Relaxed structures: Pt(001) on TeO2(101) (paratellurite structure)

The metal film is strained to fit the substrate, and the learned potential PET-MAD placed it. DFT then relaxed the substrate's upper half and the film's two nearest planes, with the rest of the film rigid.

The substrate's slab alone (72 O and 36 Te atoms), relaxed in r2SCAN+rVV10:
108
Lattice="-9.0077 0 0 0 -14.3628 0 0 0 29.9948" pbc="T T F"
O -5.053 -13.49 5.5
O -5.053 -8.703 5.5
O -5.053 -3.915 5.5
Te -6.805 -14.324 5.586
Te -6.805 -9.536 5.586
Te -6.805 -4.748 5.586
O -8.861 -10.3 5.708
O -8.861 -5.513 5.708
O -8.861 -0.725 5.708
O -2.329 -13.661 5.995
O -2.329 -8.874 5.995
O -2.329 -4.086 5.995
Te -3.59 -12.3 6.303
Te -3.59 -7.512 6.303
Te -3.59 -2.725 6.303
O -7.541 -12.964 6.652
O -7.541 -8.177 6.652
O -7.541 -3.389 6.652
O -6.134 -10.651 7.035
O -6.134 -5.863 7.035
O -6.134 -1.076 7.035
Te -0.887 -9.779 7.188
Te -0.887 -4.992 7.188
Te -0.887 -0.204 7.188
O -2.133 -11.179 7.422
O -2.133 -6.391 7.422
O -2.133 -1.603 7.422
O -4.24 -12.691 8.042
O -4.24 -7.904 8.042
O -4.24 -3.116 8.042
Te -6.954 -11.859 8.329
O -8.699 -11.224 8.345
Te -6.954 -7.071 8.329
O -8.699 -6.436 8.345
Te -6.954 -2.284 8.329
O -8.699 -1.649 8.345
Te -3.885 -14.261 9.475
Te -3.885 -9.473 9.475
Te -3.885 -4.686 9.475
O -2.103 -13.707 9.65
O -6.538 -10.256 9.624
O -2.103 -8.919 9.65
O -6.538 -5.468 9.624
O -2.103 -4.131 9.65
O -6.538 -0.681 9.624
O -8.51 -13.257 10.205
O -8.51 -8.469 10.205
O -8.51 -3.682 10.205
Te -0.969 -12.084 10.493
Te -0.969 -7.296 10.493
Te -0.969 -2.509 10.493
O -4.771 -13.122 10.691
O -4.771 -8.334 10.691
O -4.771 -3.546 10.691
O -3.421 -10.704 11.153
O -3.421 -5.917 11.153
O -3.421 -1.129 11.153
Te -7.202 -9.706 11.335
Te -7.202 -4.918 11.335
Te -7.202 -0.131 11.335
O -8.684 -10.863 11.61
O -8.684 -6.075 11.61
O -8.684 -1.288 11.61
O -1.656 -12.652 12.178
O -6.092 -11.324 12.158
O -1.656 -7.864 12.178
O -6.092 -6.536 12.158
O -1.656 -3.077 12.178
O -6.092 -1.749 12.158
Te -4.302 -11.872 12.337
Te -4.302 -7.085 12.337
Te -4.302 -2.297 12.337
Te -1.244 -14.251 13.474
O -8.506 -13.62 13.464
Te -1.244 -9.464 13.474
O -8.506 -8.832 13.464
Te -1.244 -4.676 13.474
O -8.506 -4.045 13.464
O -3.966 -10.315 13.782
O -3.966 -5.528 13.782
O -3.966 -0.74 13.782
O -6.07 -13.581 14.394
O -6.07 -8.793 14.394
O -6.07 -4.006 14.394
Te -7.313 -12.179 14.626
Te -7.313 -7.391 14.626
Te -7.313 -2.604 14.626
O -2.067 -13.044 14.766
O -2.067 -8.257 14.766
O -2.067 -3.469 14.766
O -0.668 -10.575 15.152
O -0.668 -5.787 15.152
O -0.668 -0.999 15.152
Te -4.615 -9.916 15.517
Te -4.615 -5.128 15.517
Te -4.615 -0.341 15.517
O -5.88 -11.274 15.829
O -5.88 -6.486 15.829
O -5.88 -1.698 15.829
O -8.351 -12.698 16.101
O -8.351 -7.911 16.101
O -8.351 -3.123 16.101
Te -1.4 -11.933 16.22
Te -1.4 -7.146 16.22
Te -1.4 -2.358 16.22
O -3.154 -11.105 16.32
O -3.154 -6.318 16.32
O -3.154 -1.53 16.32

The strained film alone (68 Pt atoms), relaxed in r2SCAN+rVV10:
68
Lattice="-9.0077 0 0 0 -14.3628 0 0 0 29.9948" pbc="T T F"
Pt -5.475 -13.957 18.427
Pt -2.825 -13.112 18.427
Pt -0.176 -12.267 18.427
Pt -6.535 -11.422 18.427
Pt -3.885 -10.577 18.427
Pt -1.236 -9.732 18.427
Pt -7.594 -8.888 18.427
Pt -4.945 -8.043 18.427
Pt -2.296 -7.198 18.427
Pt -8.654 -6.353 18.427
Pt -6.005 -5.508 18.427
Pt -3.355 -4.663 18.427
Pt -0.706 -3.818 18.427
Pt -7.064 -2.973 18.427
Pt -4.415 -2.129 18.427
Pt -1.766 -1.284 18.427
Pt -8.124 -0.439 18.427
Pt -0.97 -13.956 20.369
Pt -7.328 -13.111 20.369
Pt -4.679 -12.266 20.369
Pt -2.029 -11.421 20.369
Pt -8.388 -10.577 20.369
Pt -5.738 -9.732 20.369
Pt -3.089 -8.887 20.369
Pt -0.44 -8.042 20.369
Pt -6.798 -7.197 20.369
Pt -4.149 -6.352 20.369
Pt -1.5 -5.507 20.369
Pt -7.858 -4.662 20.369
Pt -5.209 -3.818 20.369
Pt -2.559 -2.973 20.369
Pt -8.918 -2.128 20.369
Pt -6.268 -1.283 20.369
Pt -3.619 -0.438 20.369
Pt -5.471 -13.955 22.329
Pt -2.822 -13.11 22.329
Pt -0.172 -12.265 22.329
Pt -6.531 -11.42 22.329
Pt -3.882 -10.575 22.329
Pt -1.232 -9.73 22.329
Pt -7.591 -8.885 22.329
Pt -4.941 -8.041 22.329
Pt -2.292 -7.196 22.329
Pt -8.65 -6.351 22.329
Pt -6.001 -5.506 22.329
Pt -3.352 -4.661 22.329
Pt -0.702 -3.816 22.329
Pt -7.061 -2.971 22.329
Pt -4.411 -2.126 22.329
Pt -1.762 -1.282 22.329
Pt -8.12 -0.437 22.329
Pt -0.967 -13.955 24.292
Pt -7.326 -13.11 24.292
Pt -4.676 -12.265 24.292
Pt -2.027 -11.42 24.292
Pt -8.385 -10.575 24.292
Pt -5.736 -9.73 24.292
Pt -3.087 -8.885 24.292
Pt -0.437 -8.04 24.292
Pt -6.796 -7.196 24.292
Pt -4.147 -6.351 24.292
Pt -1.497 -5.506 24.292
Pt -7.856 -4.661 24.292
Pt -5.206 -3.816 24.292
Pt -2.557 -2.971 24.292
Pt -8.915 -2.126 24.292
Pt -6.266 -1.282 24.292
Pt -3.617 -0.437 24.292
